Relaxed structures: Imma SiB3(110) on P-4m2 AlGaAs2(100) [zincblende (110)]

2 cells of SiB3(110) on 4 of AlGaAs2(100), with [1-1-1] along [010]; the film is strained by +1.3% and −4.2% in the plane and +0.7% along its normal. The learned potential PET-MAD placed the film on the substrate, for up to three pairs of terminations. DFT then relaxed up to 6 Å on each side of the interface, with the rest of the substrate held and the rest of the film rigid, and the same atoms of each slab alone.

The interface (24 Al, 48 As, 168 B, 24 Ga and 56 Si atoms), relaxed in r2SCAN+rVV10:
320
Lattice="-7.9918 0 0 -3.9959 -11.3438 0 0 0 61.44" pbc="T T F"
As -9.993 -7.261 6.928
As -5.997 -7.261 6.928
As -5.997 -1.589 6.928
As -2.001 -1.589 6.928
Ga -7.995 -6.09 7.62
Ga -3.999 -6.09 7.62
Ga -7.995 -0.418 7.62
Ga -3.999 -0.418 7.62
Al -9.99 -8.497 9.06
Al -5.994 -8.497 9.06
Al -5.994 -2.825 9.06
Al -1.998 -2.825 9.06
As -7.994 -9.912 9.177
As -3.998 -9.912 9.177
As -7.994 -4.24 9.177
As -3.998 -4.24 9.177
As -9.987 -7.128 11.132
As -5.991 -7.128 11.132
As -5.991 -1.456 11.132
As -1.995 -1.456 11.132
Ga -7.988 -5.69 11.175
Ga -3.992 -5.69 11.175
Ga -7.988 -0.018 11.175
Ga -3.992 -0.018 11.175
As -7.992 -9.923 13.154
As -3.996 -9.923 13.154
Al -9.99 -8.508 13.154
Al -5.994 -8.508 13.154
As -7.992 -4.251 13.154
As -3.996 -4.251 13.154
Al -5.994 -2.836 13.154
Al -1.998 -2.836 13.154
As -9.99 -7.093 15.152
As -5.994 -7.093 15.152
Ga -7.992 -5.672 15.152
Ga -3.996 -5.672 15.152
As -5.994 -1.421 15.152
As -1.998 -1.421 15.152
Ga -3.996 0 15.152
Ga 0 0 15.152
As -7.992 -9.923 17.15
As -3.996 -9.923 17.15
Al -9.99 -8.508 17.15
Al -5.994 -8.508 17.15
As -7.992 -4.251 17.15
As -3.996 -4.251 17.15
Al -5.994 -2.836 17.15
Al -1.998 -2.836 17.15
As -9.99 -7.093 19.148
As -5.994 -7.093 19.148
Ga -7.992 -5.672 19.148
Ga -3.996 -5.672 19.148
As -5.994 -1.421 19.148
As -1.998 -1.421 19.148
Ga -3.996 0 19.148
Ga 0 0 19.148
As -7.992 -9.923 21.145
As -3.996 -9.923 21.145
Al -9.99 -8.508 21.145
Al -5.994 -8.508 21.145
As -7.992 -4.251 21.145
As -3.996 -4.251 21.145
Al -5.994 -2.836 21.145
Al -1.998 -2.836 21.145
As -9.99 -7.093 23.143
As -5.994 -7.093 23.143
Ga -7.992 -5.672 23.143
Ga -3.996 -5.672 23.143
As -5.994 -1.421 23.143
As -1.998 -1.421 23.143
Ga -3.996 0 23.143
Ga 0 0 23.143
As -7.998 -9.924 25.138
As -3.961 -9.857 25.114
Al -6.016 -8.523 25.093
As -4.012 -4.282 25.128
Al -2.027 -2.858 25.106
Al -9.942 -8.457 25.209
As -8.03 -4.255 25.198
Al -6.012 -2.847 25.151
As -6.104 -7.002 26.971
Ga -3.957 -5.827 27.042
As -1.985 -1.347 27.005
Ga -7.99 -0.013 27.023
As -5.995 -1.405 27.129
Ga -8.03 -11.291 27.165
As -9.949 -7.172 27.347
Ga -8.039 -5.549 27.321
As -3.754 -4.22 28.782
Al -6.083 -8.362 28.933
As -4.271 -9.943 29.011
Al -2.113 -2.494 29.113
Al -5.727 -2.755 29.169
As -8.198 -9.946 29.266
Al -10.236 -8.608 29.444
As -7.637 -4.275 29.479
B -5.606 -7.05 30.59
B -3.156 -1.46 30.663
B -4.968 -1.694 30.827
B -4.267 -0.04 30.82
B -6.725 -5.671 30.897
B -7.131 -7.34 31.073
Si -3.495 -4.601 31.072
Si -5.237 -10.258 31.167
B -5.039 -5.706 31.584
B -5.932 -8.415 31.686
B -3.788 -2.742 31.691
B -2.753 -0.116 31.697
Si -10.615 -7.798 31.908
B -5.581 -0.505 32.003
B -4.602 -7.382 32.089
B -7.828 -6.205 32.186
Si -8.495 -2.073 32.225
Si -11.501 -11.28 32.289
Si -9.746 -5.661 32.276
B -2.465 -1.763 32.266
B -5.224 -2.156 32.535
B -8.243 -10.905 32.558
B -6.441 -5.226 32.602
B -7.355 -7.887 32.654
Si -8.774 -9.102 33.142
Si -6.684 -3.348 33.133
B -5.134 -6.192 33.309
B -5.723 -7.999 33.373
B -3.682 -2.321 33.396
B -3.034 -0.532 33.389
B -4.731 -0.875 33.629
B -6.808 -6.572 33.684
B -4.297 -10.806 34.134
B -2.36 -5.104 34.111
B -5.391 -9.333 34.435
B -4.091 -5.414 34.433
B -6.033 -11.081 34.466
B -3.421 -3.657 34.451
Si -10.468 -8.261 34.564
Si -8.423 -2.624 34.666
B -3.792 -9.516 35.176
B -2.817 -6.407 35.178
B -1.815 -3.85 35.181
B -0.797 -0.744 35.203
Si -7.701 -6.571 35.511
Si -5.659 -0.868 35.471
B -11.393 -11.145 35.675
B -6.571 -9.9 35.665
B -9.421 -5.472 35.662
B -4.585 -4.232 35.68
Si -8.298 -8.813 35.789
Si -6.274 -3.111 35.785
B -5.185 -8.965 36.157
B -4.188 -5.85 36.168
B -3.195 -3.297 36.168
B -2.191 -0.178 36.168
Si -5.503 -7.116 36.775
Si -3.505 -1.444 36.775
B -3.914 -9.953 36.88
B -2.585 -6.031 36.899
B -1.917 -4.281 36.88
B -0.587 -0.36 36.899
B -5.631 -10.278 37.231
B -3.633 -4.606 37.231
B -9.218 -8.776 37.611
B -7.22 -3.104 37.611
B -10.905 -9.146 37.95
B -10.286 -7.361 37.954
B -8.907 -3.474 37.95
B -8.288 -1.689 37.954
Si -7.306 -6.257 38.068
Si -5.308 -0.585 38.068
B -9.608 -10.098 38.659
B -8.681 -7.502 38.682
B -7.61 -4.426 38.659
B -6.683 -1.83 38.682
Si -6.319 -9.608 39.033
Si -4.321 -3.937 39.033
B -8.274 -9.137 39.148
B -6.276 -3.465 39.148
B -3.416 -7.971 39.189
B -1.418 -2.299 39.189
Si -5.373 -7.508 39.308
Si -3.375 -1.836 39.308
B -11.001 -9.61 39.655
B -10.072 -7.018 39.678
B -9.003 -3.938 39.655
B -8.074 -1.346 39.678
Si -4.385 -10.859 40.265
Si -2.387 -5.187 40.265
B -9.395 -9.751 40.384
B -8.775 -7.966 40.389
B -7.397 -4.079 40.384
B -6.777 -2.294 40.389
B -10.463 -8.336 40.729
B -8.465 -2.664 40.729
B -6.062 -6.834 41.107
B -4.064 -1.162 41.107
B -9.106 -11.08 41.439
B -7.108 -5.408 41.439
B -7.775 -7.16 41.459
B -5.777 -1.488 41.459
Si -6.186 -10 41.56
Si -4.188 -4.328 41.56
B -7.503 -11.262 42.169
B -6.503 -8.144 42.179
B -5.505 -5.59 42.169
B -4.505 -2.472 42.179
Si -3.385 -8.317 42.541
Si -1.387 -2.646 42.541
B -5.11 -7.209 42.659
B -8.28 -5.972 42.678
B -3.112 -1.537 42.659
B -6.282 -0.3 42.678
Si -4.01 -10.542 42.8
Si -2.013 -4.87 42.8
B -8.882 -10.715 43.158
B -7.884 -7.592 43.168
B -6.884 -5.043 43.158
B -5.886 -1.92 43.168
Si -9.198 -8.859 43.775
Si -7.2 -3.187 43.775
B -6.28 -7.774 43.9
B -5.612 -6.024 43.88
B -4.282 -2.102 43.9
B -3.614 -0.352 43.88
B -7.328 -6.348 44.231
B -5.33 -0.677 44.231
B -4.921 -10.518 44.611
B -2.923 -4.846 44.611
B -6.608 -10.889 44.951
B -5.989 -9.104 44.954
B -4.61 -5.217 44.951
B -3.991 -3.432 44.954
Si -3.01 -7.999 45.068
Si -1.011 -2.327 45.068
B -4.384 -9.244 45.682
B -3.313 -6.168 45.659
B -2.386 -3.572 45.682
B -1.315 -0.496 45.659
Si -8.016 -5.679 46.034
Si -6.018 -0.007 46.034
B -3.977 -10.88 46.148
B -1.979 -5.208 46.148
B -7.111 -9.714 46.189
B -5.113 -4.042 46.189
Si -9.068 -9.25 46.308
Si -7.07 -3.579 46.308
B -5.775 -8.761 46.679
B -4.706 -5.681 46.655
B -3.777 -3.089 46.679
B -2.708 -0.009 46.655
Si -6.082 -6.929 47.265
Si -4.084 -1.258 47.265
B -4.479 -9.709 47.389
B -3.1 -5.821 47.384
B -2.481 -4.037 47.389
B -1.103 -0.149 47.384
B -6.167 -10.079 47.729
B -4.168 -4.407 47.729
B -9.757 -8.576 48.107
B -7.759 -2.905 48.107
B -2.812 -7.151 48.44
B -0.814 -1.479 48.44
B -3.478 -8.903 48.459
B -1.48 -3.231 48.459
Si -7.883 -6.071 48.561
Si -5.885 -0.399 48.561
B -10.198 -9.886 49.179
B -9.2 -7.333 49.169
B -8.2 -4.215 49.179
B -7.202 -1.661 49.169
Si -7.059 -10.038 49.541
Si -5.061 -4.366 49.541
B -8.793 -8.947 49.663
B -3.99 -7.707 49.67
B -6.795 -3.276 49.663
B -1.992 -2.035 49.67
Si -5.711 -6.589 49.84
Si -3.713 -0.917 49.84
B -2.591 -6.768 50.127
B -0.594 -1.097 50.127
B -3.583 -9.331 50.16
B -1.585 -3.659 50.16
Si -4.955 -10.578 50.703
Si -2.957 -4.907 50.703
B -9.972 -9.492 50.895
B -9.303 -7.728 50.875
B -7.974 -3.821 50.895
B -7.306 -2.056 50.875
B -3.046 -8.062 51.201
B -1.049 -2.39 51.201
B -6.597 -6.533 51.699
B -4.599 -0.861 51.699
B -9.675 -10.785 51.995
B -8.311 -6.913 51.988
B -7.678 -5.113 51.995
B -6.313 -1.241 51.988
Si -6.583 -9.717 52.284
Si -4.585 -4.045 52.284
B -7.015 -7.886 52.743
B -5.017 -2.214 52.743
B -8.06 -10.882 52.754
B -6.063 -5.21 52.754
Si -3.753 -7.366 53.01
Si -1.756 -1.695 53.01
Si -4.835 -10.925 53.142
Si -2.837 -5.253 53.142
B -5.663 -6.894 53.225
B -8.887 -5.671 53.191
B -3.665 -1.222 53.225
B -6.889 0.001 53.191
B -9.528 -10.322 53.73
B -8.498 -7.388 53.714
B -7.53 -4.65 53.73
B -6.5 -1.716 53.714
Si -10.071 -8.482 54.04
Si -8.073 -2.81 54.04
B -6.896 -7.291 54.356
B -6.347 -5.761 54.354
B -4.899 -1.619 54.356
B -4.349 -0.089 54.354
B -7.929 -6.057 54.565
B -5.931 -0.385 54.565

The strained slab of Imma SiB3(110) alone (168 B and 56 Si atoms), relaxed in r2SCAN+rVV10:
224
Lattice="-7.9918 0 0 -3.9959 -11.3438 0 0 0 38.4" pbc="T T F"
B -5.437 -6.991 7.288
B -3.439 -1.319 7.288
B -6.999 -7.279 7.511
B -6.451 -5.781 7.542
B -5.001 -1.607 7.511
B -4.452 -0.11 7.542
Si -5.302 -10.245 7.974
Si -3.304 -4.573 7.974
B -5.842 -8.391 8.135
B -3.844 -2.719 8.135
B -4.867 -5.697 8.219
B -2.87 -0.026 8.219
Si -10.524 -7.888 8.621
Si -8.526 -2.216 8.621
B -4.471 -7.413 8.69
B -7.684 -6.185 8.674
B -2.473 -1.741 8.69
B -5.686 -0.513 8.674
Si -9.597 -5.767 8.839
Si -7.599 -0.095 8.839
B -7.303 -7.875 9.107
B -5.305 -2.203 9.107
B -8.336 -10.873 9.175
B -6.338 -5.201 9.175
Si -8.801 -9.034 9.563
Si -6.803 -3.362 9.563
B -5.696 -7.972 9.881
B -5.072 -6.21 9.912
B -3.698 -2.3 9.881
B -3.074 -0.538 9.912
B -6.759 -6.576 10.196
B -4.761 -0.904 10.196
B -4.353 -10.716 10.648
B -2.355 -5.044 10.648
B -6.067 -11.054 10.998
B -5.411 -9.291 10.963
B -4.07 -5.382 10.998
B -3.413 -3.619 10.963
Si -10.426 -8.188 11.118
Si -8.428 -2.516 11.118
B -3.797 -9.44 11.686
B -2.787 -6.347 11.737
B -1.799 -3.768 11.686
B -0.789 -0.675 11.737
Si -7.685 -6.534 12.025
Si -5.687 -0.862 12.025
B -11.387 -11.066 12.191
B -6.591 -9.835 12.196
B -9.389 -5.394 12.191
B -4.593 -4.164 12.196
Si -8.331 -8.76 12.325
Si -6.332 -3.088 12.325
B -5.187 -8.895 12.68
B -4.172 -5.773 12.701
B -3.189 -3.224 12.68
B -2.174 -0.101 12.701
Si -5.486 -7.039 13.308
Si -3.488 -1.367 13.308
B -3.898 -9.876 13.414
B -2.569 -5.954 13.433
B -1.9 -4.204 13.414
B -0.571 -0.282 13.433
B -5.615 -10.201 13.765
B -3.617 -4.529 13.765
B -9.202 -8.699 14.144
B -7.204 -3.027 14.144
B -10.888 -9.069 14.484
B -10.269 -7.284 14.487
B -8.89 -3.397 14.484
B -8.271 -1.612 14.487
Si -7.29 -6.18 14.601
Si -5.292 -0.508 14.601
B -9.592 -10.021 15.192
B -8.664 -7.425 15.215
B -7.594 -4.349 15.192
B -6.667 -1.753 15.215
Si -6.303 -9.531 15.567
Si -4.305 -3.86 15.567
B -8.257 -9.06 15.682
B -3.399 -7.894 15.723
B -6.259 -3.388 15.682
B -1.401 -2.222 15.723
Si -5.356 -7.431 15.841
Si -3.358 -1.759 15.841
B -10.984 -9.533 16.188
B -10.056 -6.941 16.212
B -8.986 -3.861 16.188
B -8.058 -1.269 16.212
Si -4.368 -10.782 16.798
Si -2.37 -5.11 16.798
B -9.379 -9.674 16.918
B -8.759 -7.889 16.922
B -7.381 -4.002 16.918
B -6.761 -2.217 16.922
B -10.447 -8.259 17.262
B -8.449 -2.587 17.262
B -6.046 -6.757 17.641
B -4.048 -1.085 17.641
B -9.09 -11.003 17.973
B -7.759 -7.083 17.992
B -7.092 -5.331 17.973
B -5.761 -1.411 17.992
Si -6.17 -9.923 18.094
Si -4.172 -4.251 18.094
B -7.486 -11.185 18.703
B -6.487 -8.067 18.713
B -5.488 -5.513 18.703
B -4.489 -2.395 18.713
Si -3.368 -8.24 19.075
Si -1.37 -2.568 19.075
B -5.093 -7.131 19.192
B -8.264 -5.895 19.212
B -3.095 -1.46 19.192
B -6.266 -0.223 19.212
Si -3.994 -10.465 19.334
Si -1.996 -4.793 19.334
B -8.865 -10.637 19.692
B -7.867 -7.515 19.701
B -6.867 -4.966 19.692
B -5.869 -1.843 19.701
Si -9.181 -8.781 20.308
Si -7.183 -3.11 20.308
B -6.264 -7.697 20.433
B -5.595 -5.947 20.414
B -4.266 -2.025 20.433
B -3.597 -0.275 20.414
B -7.312 -6.271 20.765
B -5.314 -0.6 20.765
B -4.905 -10.441 21.145
B -2.907 -4.769 21.145
B -6.591 -10.812 21.484
B -5.973 -9.026 21.488
B -4.593 -5.14 21.484
B -3.975 -3.354 21.488
Si -2.993 -7.922 21.602
Si -0.995 -2.25 21.602
B -4.367 -9.167 22.216
B -3.297 -6.091 22.192
B -2.37 -3.495 22.216
B -1.299 -0.419 22.192
Si -9.998 -11.274 22.567
Si -8 -5.602 22.567
B -3.961 -10.802 22.682
B -7.094 -9.637 22.723
B -1.963 -5.131 22.682
B -5.096 -3.965 22.723
Si -9.051 -9.173 22.842
Si -7.053 -3.502 22.842
B -6.687 -11.275 23.189
B -5.759 -8.684 23.212
B -4.689 -5.604 23.189
B -3.761 -3.012 23.212
Si -6.065 -6.852 23.799
Si -4.067 -1.18 23.799
B -4.462 -9.632 23.922
B -3.084 -5.744 23.918
B -2.464 -3.96 23.922
B -1.086 -0.072 23.918
B -6.15 -10.002 24.263
B -4.152 -4.33 24.263
B -9.741 -8.499 24.641
B -7.743 -2.827 24.641
B -3.462 -8.826 24.993
B -2.795 -7.074 24.973
B -1.464 -3.154 24.993
B -0.797 -1.402 24.973
Si -7.867 -5.994 25.094
Si -5.869 -0.322 25.094
B -10.181 -9.809 25.713
B -9.183 -7.256 25.703
B -8.184 -4.138 25.713
B -7.185 -1.584 25.703
Si -7.043 -9.961 26.075
Si -5.045 -4.289 26.075
B -8.777 -8.87 26.197
B -3.974 -7.63 26.204
B -6.779 -3.199 26.197
B -1.976 -1.958 26.204
Si -5.694 -6.512 26.373
Si -3.696 -0.84 26.373
B -3.567 -9.254 26.694
B -2.575 -6.691 26.66
B -1.569 -3.582 26.694
B -0.577 -1.019 26.66
Si -4.938 -10.501 27.237
Si -2.94 -4.83 27.237
B -9.956 -9.415 27.428
B -9.287 -7.651 27.409
B -7.958 -3.743 27.428
B -7.289 -1.979 27.409
B -3.03 -7.984 27.735
B -1.032 -2.312 27.735
B -6.581 -6.456 28.233
B -4.583 -0.784 28.233
B -9.659 -10.708 28.528
B -8.295 -6.836 28.521
B -7.661 -5.036 28.528
B -6.297 -1.164 28.521
Si -6.566 -9.64 28.818
Si -4.568 -3.968 28.818
B -8.044 -10.805 29.287
B -6.999 -7.809 29.276
B -6.046 -5.133 29.287
B -5.001 -2.137 29.276
Si -3.737 -7.289 29.544
Si -1.739 -1.617 29.544
B -10.868 -11.266 29.724
Si -4.819 -10.848 29.675
B -8.87 -5.594 29.724
Si -2.821 -5.176 29.675
B -5.646 -6.817 29.759
B -3.648 -1.145 29.759
B -8.481 -7.311 30.247
B -6.483 -1.639 30.247
B -9.512 -10.245 30.263
B -7.514 -4.573 30.263
Si -10.055 -8.405 30.573
Si -8.057 -2.733 30.573
B -6.88 -7.213 30.889
B -6.331 -5.684 30.887
B -4.882 -1.542 30.889
B -4.333 -0.012 30.887
B -7.912 -5.98 31.099
B -5.914 -0.308 31.099

The interface (24 Al, 48 As, 168 B, 24 Ga and 56 Si atoms), relaxed in r2SCAN+rVV10:
320
Lattice="-7.9918 0 0 -3.9959 -11.3438 0 0 0 61.44" pbc="T T F"
As -8.001 -10.103 6.904
As -4.005 -10.103 6.904
As -8.001 -4.431 6.904
As -4.005 -4.431 6.904
Al -9.998 -8.917 7.561
Al -6.002 -8.917 7.561
Al -6.002 -3.245 7.561
Al -2.006 -3.245 7.561
Ga -7.992 -11.322 9.052
Ga -3.996 -11.322 9.052
As -9.991 -7.084 9.143
As -5.995 -7.084 9.143
Ga -7.992 -5.65 9.052
Ga -3.996 -5.65 9.052
As -5.995 -1.412 9.143
As -1.999 -1.412 9.143
As -7.995 -9.939 11.118
As -3.999 -9.939 11.118
Al -9.992 -8.516 11.143
Al -5.996 -8.516 11.143
As -7.995 -4.267 11.118
As -3.999 -4.267 11.118
Al -5.996 -2.844 11.143
Al -2 -2.844 11.143
As -9.99 -7.093 13.129
As -5.994 -7.093 13.129
Ga -7.992 -5.672 13.129
Ga -3.996 -5.672 13.129
As -5.994 -1.421 13.129
As -1.998 -1.421 13.129
Ga -3.996 0 13.129
Ga 0 0 13.129
As -7.992 -9.923 15.127
As -3.996 -9.923 15.127
Al -9.99 -8.508 15.127
Al -5.994 -8.508 15.127
As -7.992 -4.251 15.127
As -3.996 -4.251 15.127
Al -5.994 -2.836 15.127
Al -1.998 -2.836 15.127
As -9.99 -7.093 17.125
As -5.994 -7.093 17.125
Ga -7.992 -5.672 17.125
Ga -3.996 -5.672 17.125
As -5.994 -1.421 17.125
As -1.998 -1.421 17.125
Ga -3.996 0 17.125
Ga 0 0 17.125
As -7.992 -9.923 19.123
As -3.996 -9.923 19.123
Al -9.99 -8.508 19.123
Al -5.994 -8.508 19.123
As -7.992 -4.251 19.123
As -3.996 -4.251 19.123
Al -5.994 -2.836 19.123
Al -1.998 -2.836 19.123
As -9.99 -7.093 21.121
As -5.994 -7.093 21.121
Ga -7.992 -5.672 21.121
Ga -3.996 -5.672 21.121
As -5.994 -1.421 21.121
As -1.998 -1.421 21.121
Ga -3.996 0 21.121
Ga 0 0 21.121
As -7.992 -9.923 23.119
As -3.996 -9.923 23.119
Al -9.99 -8.508 23.119
Al -5.994 -8.508 23.119
As -7.992 -4.251 23.119
As -3.996 -4.251 23.119
Al -5.994 -2.836 23.119
Al -1.998 -2.836 23.119
Ga -4.027 -0.052 25.047
As -6.012 -7.071 25.059
Ga -8.04 -5.672 25.143
Ga -4.02 -5.701 25.051
As -6.035 -1.415 25.127
As -1.965 -1.375 25.107
Ga -11.962 -11.277 25.194
As -10.047 -7.125 25.225
As -8.087 -9.743 26.826
Al -5.912 -8.606 26.935
As -4.057 -4.117 26.882
Al -1.998 -2.886 27.022
As -8 -4.277 27.153
Al -6.099 -2.704 27.209
As -4.012 -10.072 27.381
Al -10.117 -8.436 27.379
Ga -7.456 -10.84 28.778
As -5.798 -7.14 28.795
Ga -4.531 -5.134 28.939
As -2.35 -1.563 29.018
Ga -7.805 -5.64 29.215
As -6.206 -1.453 29.382
As -9.585 -7.242 29.59
Ga -0.29 -0.296 29.557
B -7.568 -10.013 30.617
B -5.284 -4.367 30.677
B -7.044 -4.633 30.847
B -8.721 -8.66 30.906
B -6.37 -2.961 30.856
B -9.155 -10.351 31.063
Si -5.521 -7.544 31.077
Si -3.305 -1.864 31.168
B -7.053 -8.674 31.623
B -5.852 -5.689 31.681
B -4.821 -3.053 31.691
B -3.939 -0.036 31.694
Si -4.654 -10.753 31.93
B -7.65 -3.461 32.038
B -6.621 -10.338 32.133
Si -2.551 -5.093 32.132
B -9.839 -9.193 32.18
B -4.512 -4.721 32.226
Si -3.769 -8.623 32.266
Si -1.587 -2.926 32.288
B -7.281 -5.123 32.548
B -8.466 -8.206 32.616
B -6.304 -2.523 32.586
B -9.365 -10.854 32.662
Si -8.731 -6.327 33.141
Si -6.799 -0.716 33.168
B -7.159 -9.153 33.336
B -7.745 -10.962 33.387
B -5.717 -5.287 33.384
B -5.066 -3.498 33.385
B -6.77 -3.845 33.639
B -8.834 -9.541 33.703
B -4.386 -8.071 34.111
B -2.333 -2.431 34.133
B -6.119 -8.375 34.444
B -5.449 -6.622 34.447
B -3.425 -0.959 34.439
B -4.072 -2.71 34.467
Si -4.51 -11.227 34.575
Si -2.47 -5.583 34.648
B -4.846 -9.371 35.181
B -3.842 -6.814 35.18
B -2.825 -3.71 35.204
B -1.828 -1.142 35.18
Si -9.728 -9.531 35.524
Si -7.691 -3.837 35.48
B -3.458 -8.436 35.665
B -6.612 -7.196 35.683
B -1.436 -2.767 35.679
B -4.605 -1.524 35.669
Si -8.306 -6.08 35.786
Si -6.327 -0.43 35.796
B -6.217 -8.815 36.17
B -5.223 -6.261 36.167
B -4.219 -3.143 36.17
B -3.219 -0.589 36.16
Si -7.531 -10.081 36.777
Si -5.534 -4.41 36.777
B -4.614 -8.997 36.902
B -3.945 -7.247 36.883
B -2.616 -3.325 36.902
B -1.947 -1.575 36.883
B -5.662 -7.571 37.234
B -3.664 -1.899 37.234
B -9.249 -6.069 37.614
B -7.251 -0.397 37.614
B -4.323 -10.326 37.956
B -2.944 -6.44 37.953
B -2.325 -4.654 37.956
B -0.946 -0.768 37.953
Si -9.335 -9.222 38.071
Si -7.337 -3.55 38.071
B -10.71 -10.467 38.685
B -9.639 -7.391 38.661
B -8.712 -4.795 38.685
B -7.641 -1.719 38.661
Si -6.35 -6.902 39.036
Si -4.352 -1.23 39.036
B -5.444 -10.937 39.192
B -8.305 -6.43 39.151
B -3.446 -5.265 39.192
B -6.307 -0.759 39.151
Si -7.402 -10.473 39.311
Si -5.404 -4.801 39.311
B -4.109 -9.984 39.681
B -3.04 -6.903 39.658
B -2.111 -4.312 39.681
B -1.042 -1.232 39.658
Si -4.416 -8.152 40.267
Si -2.418 -2.48 40.267
B -10.804 -10.932 40.391
B -9.426 -7.044 40.387
B -8.806 -5.26 40.391
B -7.428 -1.372 40.387
B -4.5 -11.302 40.732
B -2.502 -5.63 40.732
B -8.091 -9.799 41.11
B -6.093 -4.127 41.11
B -9.137 -8.373 41.442
B -7.139 -2.702 41.442
B -9.804 -10.126 41.462
B -7.806 -4.454 41.462
Si -6.217 -7.293 41.563
Si -4.219 -1.622 41.563
B -8.532 -11.109 42.182
B -7.534 -8.556 42.172
B -6.534 -5.437 42.182
B -5.536 -2.884 42.172
Si -5.414 -11.283 42.544
Si -3.416 -5.611 42.544
B -7.138 -10.174 42.661
B -10.309 -8.938 42.681
B -5.141 -4.502 42.661
B -8.311 -3.266 42.681
Si -4.041 -7.835 42.803
Si -2.043 -2.163 42.803
B -9.912 -10.558 43.171
B -8.912 -8.008 43.161
B -7.914 -4.886 43.171
B -6.915 -2.336 43.161
Si -9.228 -6.152 43.778
Si -7.231 -0.48 43.778
B -8.309 -10.739 43.903
B -7.64 -8.989 43.883
B -6.311 -5.067 43.903
B -5.642 -3.317 43.883
B -9.357 -9.314 44.234
B -7.359 -3.642 44.234
B -4.952 -7.812 44.614
B -2.954 -2.14 44.614
B -6.638 -8.182 44.953
B -6.02 -6.397 44.957
B -4.641 -2.51 44.953
B -4.022 -0.725 44.957
Si -5.038 -10.965 45.071
Si -3.04 -5.293 45.071
B -5.342 -9.134 45.662
B -4.415 -6.538 45.685
B -3.344 -3.462 45.662
B -2.417 -0.866 45.685
Si -10.045 -8.645 46.036
Si -8.047 -2.973 46.036
B -4.008 -8.173 46.151
B -7.141 -7.007 46.192
B -2.01 -2.501 46.151
B -5.143 -1.335 46.192
Si -9.099 -6.544 46.311
Si -7.101 -0.872 46.311
B -6.735 -8.646 46.658
B -5.806 -6.054 46.681
B -4.737 -2.974 46.658
B -3.808 -0.382 46.681
Si -8.111 -9.895 47.268
Si -6.113 -4.223 47.268
B -5.129 -8.787 47.387
B -4.51 -7.002 47.392
B -3.131 -3.115 47.387
B -2.512 -1.331 47.392
B -6.197 -7.372 47.732
B -4.199 -1.7 47.732
B -9.788 -5.87 48.11
B -7.79 -0.198 48.11
B -4.84 -10.116 48.442
B -2.842 -4.444 48.442
B -3.509 -6.196 48.462
B -1.511 -0.524 48.462
Si -9.912 -9.036 48.563
Si -7.914 -3.364 48.563
B -11.229 -10.298 49.172
B -10.229 -7.18 49.182
B -9.231 -4.627 49.172
B -8.231 -1.508 49.182
Si -7.09 -7.331 49.544
Si -5.092 -1.659 49.544
B -6.019 -10.672 49.673
B -8.824 -6.241 49.666
B -4.021 -5 49.673
B -6.826 -0.569 49.666
Si -7.74 -9.554 49.843
Si -5.742 -3.882 49.843
B -4.62 -9.734 50.129
B -2.622 -4.062 50.129
B -3.614 -6.624 50.163
B -1.616 -0.952 50.163
Si -4.986 -7.872 50.706
Si -2.988 -2.2 50.706
B -11.332 -10.694 50.878
B -10.003 -6.786 50.898
B -9.334 -5.022 50.878
B -8.005 -1.114 50.898
B -5.075 -11.027 51.204
B -3.077 -5.355 51.204
B -8.626 -9.498 51.702
B -6.628 -3.826 51.702
B -10.34 -9.878 51.99
B -9.706 -8.078 51.998
B -8.342 -4.207 51.99
B -7.708 -2.406 51.998
Si -6.614 -7.011 52.287
Si -4.616 -1.339 52.287
B -9.044 -10.851 52.746
B -7.046 -5.179 52.746
B -8.091 -8.175 52.757
B -6.093 -2.503 52.757
Si -5.782 -10.332 53.013
Si -3.784 -4.66 53.013
Si -4.866 -8.218 53.144
Si -2.868 -2.546 53.144
B -7.691 -9.859 53.228
B -10.915 -8.637 53.194
B -5.694 -4.187 53.228
B -8.917 -2.965 53.194
B -10.526 -10.353 53.716
B -9.559 -7.616 53.732
B -8.528 -4.681 53.716
B -7.561 -1.944 53.732
Si -2.11 -5.776 54.043
Si -0.112 -0.104 54.043
B -8.925 -10.256 54.359
B -8.376 -8.726 54.357
B -6.927 -4.584 54.359
B -6.378 -3.054 54.357
B -9.957 -9.022 54.568
B -7.96 -3.351 54.568
